Monoclinic Bi2AsSe2 from first principles

Bi2AsSe2 was modelled from Sb2AsSe2 (C2/m; itself a constructed crystal) by replacing Sb by Bi.

r2SCAN+D3(BJ): meta-GGA DFT (VASP), gave the structure
HSE06+D3(BJ): hybrid DFT (VASP), at the r2SCAN+D3(BJ) geometry
rev-vdW-DF2: plane-wave DFT (VASP), relaxed for itself
SOGGA: plane-wave DFT (VASP), at the r2SCAN+D3(BJ) geometry

Computing times, on virtual CPUs of a shared Intel Xeon server
Method | k-points | One run
r2SCAN+D3(BJ) (VASP) | 8×8×3 | not given
r2SCAN+D3(BJ) (GPAW) | 8×8×3 | 15 min on 8 CPUs
rev-vdW-DF2 (VASP) | 8×8×3 | not given
SOGGA (VASP) | 8×8×3 | not given
r2SCAN (VASP) | 8×8×3 | not given
HSE06+D3(BJ) (VASP) | 4×4×2 | not given
One run is the wall time to compute the 10-atom cell from scratch, at fixed geometry with those k-points, plus any analysis of its bands, orbitals and charges, which differs between methods.

Spin-orbit coupling is left out of the properties listed below, though the crystal holds Bi. SOGGA is a GGA for solids, which keeps the gradient expansion to second order. SOGGA typically makes a semiconductor's gap 1.2 eV too narrow.

The crystal is monoclinic (C2/m). Its primitive cell in extended XYZ format, in Å:
10
Lattice="5.5567 -2.0686 0.0319 5.5567 2.0686 0.0319 -5.1073 0 12.0301" pbc="T T T"
As 1.212 0 0.103
As 4.794 0 11.991
Se 1.588 0 5.037
Se 4.418 0 7.057
Se 1.45 0 9.293
Se 4.557 0 2.801
Bi -1.075 0 4.781
Bi 7.082 0 7.313
Bi -1.178 0 10.128
Bi 7.184 0 1.966

Method | Band gap (eV) | Formation energy (eV/atom) | Volume per atom (Å³)
r2SCAN+D3(BJ) | 0.23 | −0.283 | 27.72
HSE06+D3(BJ) | 0.39 | n/a | n/a
rev-vdW-DF2 | 0.00 | −0.234 | 27.79
SOGGA | 0.00 | n/a | n/a